Relaxed structures: CsSnTe2S

In CsSnTe2S, one S atom in 6 was replaced by Cl or Sb. All runs used one cell of 30 atoms, in which the atoms and the lattice relaxed.

CsSnTe2S (P-1), relaxed in PBEsol:
{"group": "P-1", "cell": {"a": 7.244, "b": 7.861, "c": 8.031, "alpha": 99.3, "beta": 110.45, "gamma": 115.05}, "sites": [["Cs", "2i", 0.1392, 0.365, 0.1755], ["S", "2i", 0.4681, 0.1942, 0.4312], ["Sn", "2i", 0.2802, 0.948, 0.5575], ["Te", "2i", 0.1603, 0.3503, 0.6865], ["Te", "2i", 0.4106, 0.1263, 0.9379]]}

Cl substituting for S in CsSnTe2S (P-1), 1 in 6, relaxed in PBEsol:
30
Lattice="4.1537 7.1169 -1.3071 5.8365 -3.1234 -5.7797 -11.9196 4.8902 -8.4378" pbc="T T T"
Cl -4.71 4.106 -13.473
Cs -2.902 9.032 -13.407
Te -0.804 5.712 -12.506
Te -5.671 7.888 -11.023
Te 1.583 7.57 -10.529
Cs -3.681 4.441 -10.108
S -1.903 9.25 -9.953
Cs 3.613 4.167 -9.704
Te -7.556 5.167 -9.207
Sn -7.779 7.96 -9.085
Te -0.112 4.898 -8.796
Sn -4.112 8.718 -8.845
Sn -0.733 7.618 -8.495
Te 7.175 4.618 -8.353
S 1.19 1.839 -8.141
S -3.067 7.063 -7.403
Te -9.204 4.195 -7.132
Sn -1.098 1.306 -7.031
Sn 2.3 0.184 -6.717
Te -1.799 4.013 -6.73
Sn 6.04 0.988 -6.579
Te 5.464 3.742 -6.313
Cs -5.56 4.773 -5.842
S 0.035 -0.357 -5.61
Cs 1.737 4.437 -5.37
Te -3.465 1.404 -4.976
Te 3.778 1.039 -4.525
Te -1.163 3.142 -3.036
Cs 0.883 -0.192 -2.174
S 2.581 4.538 -1.807

Sb substituting for S in CsSnTe2S (P-1), 1 in 6, relaxed in PBEsol:
30
Lattice="4.2973 7.3327 -0.2698 6.1562 -4.2053 -6.8217 -11.3033 3.3875 -6.9964" pbc="T T T"
Sb -3.261 1.463 -12.258
Te 0.41 3.455 -11.609
Cs -1.795 6.771 -11.222
Te -2.271 -0.87 -9.431
Te -4.967 6.869 -9.262
Cs 4.117 2.961 -9.234
Cs -3.258 3.242 -8.934
S 1.685 0.446 -8.556
Te -6.823 4.486 -8.514
Te 0.448 3.953 -7.882
S -5.529 0.867 -7.707
Te 7.865 3.588 -7.718
Sn -0.526 0.015 -7.537
Sn 6.772 -0.223 -7.175
Sn 2.733 -1.152 -6.972
Sn -7.21 6.771 -6.961
Sn -3.567 7.677 -6.935
Te -8.895 3.266 -6.804
Sn -0.317 6.349 -6.671
S 4.64 5.551 -6.431
Te 6.029 2.188 -5.967
Te -1.147 2.284 -6.033
S -2.533 5.731 -5.745
Cs -5.133 3.45 -4.96
Te 3.985 -0.123 -4.735
Te 1.206 7.335 -4.652
Cs 2.46 3.461 -4.582
Cs 0.469 -0.242 -3.051
Te -1.08 3.301 -2.373
S 2.744 4.856 -1.406

Sb substituting for S in CsSnTe2S (P-1), 1 in 6, relaxed in r2SCAN:
30
Lattice="4.5096 7.5262 -0.1565 6.3428 -4.3686 -7.2533 -11.474 3.1396 -7.0499" pbc="T T T"
Sb -3.438 1.08 -12.872
Te 0.577 3.121 -12.217
Cs -1.521 6.446 -11.369
Te -2.037 -1.009 -9.723
Cs 4.311 2.857 -9.585
Cs -3.262 2.843 -9.406
Te -4.781 6.666 -9.427
S 1.885 0.226 -8.682
Te -6.577 4.518 -8.436
S -5.635 0.581 -7.992
Te 8.168 3.712 -7.951
Te 0.487 3.966 -8.032
Sn 6.994 -0.252 -7.763
Sn -0.395 -0.119 -7.786
Sn -3.519 7.665 -7.095
Sn 2.716 -1.349 -6.973
Te -8.836 3.068 -6.95
Sn -7.5 6.573 -6.822
Sn -0.261 6.341 -6.734
S 4.879 5.661 -6.41
Te 6.39 2.106 -6.328
Te -1.101 2.171 -6.337
S -2.451 5.856 -5.726
Te 4.142 -0.273 -4.935
Cs -4.962 3.365 -4.867
Te 1.408 7.313 -4.845
Cs 2.634 3.4 -4.665
Cs 0.458 -0.321 -3.062
Te -0.98 3.354 -2.496
S 2.883 4.89 -1.411

Sb substituting for S in CsSnTe2S (P-1), 1 in 6, relaxed in HSE06:
30
Lattice="4.7056 7.605 -0.0574 6.1458 -4.2228 -7.1682 -11.8868 2.9992 -7.6474" pbc="T T T"
Sb -3.887 1.115 -13.281
Te 0.031 3.287 -12.744
Cs -2.031 6.629 -12.026
Te -5.001 6.533 -9.767
Te -2.283 -1.04 -9.699
Cs -3.419 2.709 -9.694
Cs 4.204 2.874 -9.741
S 1.62 0.278 -8.775
Te -6.763 4.37 -8.823
S -6.057 0.414 -8.567
Te 0.367 4.007 -8.164
Te 8.019 3.869 -7.915
Sn -0.635 -0.07 -7.814
Sn 6.848 -0.141 -7.565
Te -9.081 2.961 -7.472
Sn -3.717 7.643 -7.528
Sn -7.807 6.466 -7.392
Sn 2.518 -1.217 -7.055
Sn -0.432 6.446 -7.051
Te -1.323 2.33 -6.574
Te 6.184 2.313 -6.382
S 4.911 5.941 -6.246
S -2.627 6.009 -6.011
Te 1.245 7.444 -5.195
Te 3.988 -0.134 -5.066
Cs -5.193 3.489 -5.088
Cs 2.416 3.569 -4.792
Cs 0.418 -0.414 -2.91
Te -0.948 3.246 -2.344
S 2.908 4.795 -1.414
